Relaxed surfaces of YPt2Al2 (I4/mmm)

Miller indices refer to the conventional cell with roughly a = 4.0 Å, c = 11.5 Å. A slab's termination, or an adsorbate's site, needn't be the most stable one. Unless it was free, the lattice is the bulk crystal's, which may come from another functional.

A (001) slab (4 Al, 4 Pt and 2 Y atoms), relaxed in RPBE with the first 6 atoms held:
10
Lattice="4.0593 0 0 0 4.0593 0 0 0 25.5501" pbc="T T F"
Y 0 0 6.808
Pt 2.03 2.03 7.668
Al 2.03 0 9.306
Al 0 2.03 9.306
Pt 0 0 10.838
Y 2.03 2.03 12.212
Pt 0 0 13.63
Al 2.03 0 15.131
Al 0 2.03 15.131
Pt 2.03 2.03 16.591

A (001) slab (4 Al, 4 Pt and 2 Y atoms), relaxed in RPBE with the first 6 atoms held:
10
Lattice="4.0593 0 0 0 4.0593 0 0 0 25.5501" pbc="T T F"
Pt 2.03 2.03 6.492
Al 2.03 0 7.95
Al 0 2.03 7.95
Pt 0 0 9.463
Y 2.03 2.03 10.838
Pt 0 0 12.212
Al 2.03 0 13.696
Al 0 2.03 13.696
Pt 2.03 2.03 15.337
Y 0 0 16.198

A (001) slab with CO added as an adsorbate (8 Al, 1 C, 1 O, 8 Pt and 4 Y atoms), relaxed in RPBE with the first 12 atoms held:
22
Lattice="4.0593 4.0593 0 -4.0593 4.0593 0 0 0 25.5501" pbc="T T F"
Pt -2.03 2.03 6.492
Pt 2.03 2.03 6.492
Al 0 2.03 7.95
Al -2.03 4.059 7.95
Al 2.03 4.059 7.95
Al 0 6.089 7.95
Pt 0 0 9.463
Pt 0 4.059 9.463
Y -2.03 2.03 10.838
Y 2.03 2.03 10.838
Pt 0 0 12.212
Pt 0 4.059 12.212
Al -0.04 2.033 13.742
Al 2.023 4.104 13.709
Al 0.016 6.083 13.725
Al -2.026 4.032 13.756
Pt 2.038 2.087 15.193
Pt 1.969 6.045 15.37
Y -3.972 4.084 16.447
Y -0.057 3.784 16.629
C 1.544 1.964 17.198
O -2.074 4.888 17.763

A (001) slab with CO added as an adsorbate (8 Al, 1 C, 1 O, 8 Pt and 4 Y atoms), relaxed in RPBE with the first 12 atoms held:
22
Lattice="4.0593 4.0593 0 -4.0593 4.0593 0 0 0 25.5501" pbc="T T F"
Pt -2.03 2.03 6.492
Pt 2.03 2.03 6.492
Al 0 2.03 7.95
Al -2.03 4.059 7.95
Al 2.03 4.059 7.95
Al 0 6.089 7.95
Pt 0 0 9.463
Pt 0 4.059 9.463
Y -2.03 2.03 10.838
Y 2.03 2.03 10.838
Pt 0 0 12.212
Pt 0 4.059 12.212
Al -0.011 2.03 13.688
Al -2.031 4.064 13.717
Al 2.026 4.062 13.713
Al -0.03 6.086 13.715
Pt 1.989 2.026 15.342
Pt 1.999 6.089 15.277
Y 0.018 4.007 16.297
Y 0.023 8.089 16.306
C 1.221 2.126 17.284
O -2.928 5.14 18.015

A (001) slab with CO added as an adsorbate (8 Al, 1 C, 1 O, 8 Pt and 4 Y atoms), relaxed in RPBE with the first 12 atoms held:
22
Lattice="4.0593 4.0593 0 -4.0593 4.0593 0 0 0 25.5501" pbc="T T F"
Pt -2.03 2.03 6.492
Pt 2.03 2.03 6.492
Al 0 2.03 7.95
Al -2.03 4.059 7.95
Al 2.03 4.059 7.95
Al 0 6.089 7.95
Pt 0 0 9.463
Pt 0 4.059 9.463
Y -2.03 2.03 10.838
Y 2.03 2.03 10.838
Pt 0 0 12.212
Pt 0 4.059 12.212
Al -0.025 2.019 13.715
Al -2.04 4.035 13.715
Al 2.028 4.059 13.713
Al 0 6.088 13.713
Pt 1.992 1.992 15.298
Pt 2.006 6.065 15.339
Y -0.024 4.036 16.225
Y 4.035 4.035 16.404
C 1.891 1.891 17.266
O 1.19 1.19 18.059

A (001) slab with CO added as an adsorbate (8 Al, 1 C, 1 O, 8 Pt and 4 Y atoms), relaxed in RPBE with the first 12 atoms held:
22
Lattice="4.0593 4.0593 0 -4.0593 4.0593 0 0 0 25.5501" pbc="T T F"
Pt -2.03 2.03 6.492
Pt 2.03 2.03 6.492
Al 0 2.03 7.95
Al -2.03 4.059 7.95
Al 2.03 4.059 7.95
Al 0 6.089 7.95
Pt 0 0 9.463
Pt 0 4.059 9.463
Y -2.03 2.03 10.838
Y 2.03 2.03 10.838
Pt 0 0 12.212
Pt 0 4.059 12.212
Al 0.036 2.03 13.703
Al 2.03 4.023 13.703
Al -2.03 4.096 13.703
Al -0.036 6.089 13.703
Pt -2.03 2.03 15.241
Pt 2.03 2.03 15.529
Y 0 0 16.125
Y 0 4.059 16.125
C 2.03 2.03 17.439
O 2.03 2.03 18.64

A (001) slab (8 Al, 8 Pt and 4 Y atoms), relaxed in RPBE with the first 12 atoms held:
20
Lattice="4.0593 4.0593 0 -4.0593 4.0593 0 0 0 25.5501" pbc="T T F"
Pt -2.03 2.03 6.492
Pt 2.03 2.03 6.492
Al 0 2.03 7.95
Al -2.03 4.059 7.95
Al 2.03 4.059 7.95
Al 0 6.089 7.95
Pt 0 0 9.463
Pt 0 4.059 9.463
Y -2.03 2.03 10.838
Y 2.03 2.03 10.838
Pt 0 0 12.212
Pt 0 4.059 12.212
Al 0 2.035 13.707
Al -2.028 4.066 13.707
Al 2.032 4.074 13.707
Al 0.008 6.094 13.706
Pt 2.039 2.048 15.343
Pt -2.022 2.049 15.362
Y 0.008 0.021 16.211
Y 0.009 4.081 16.202
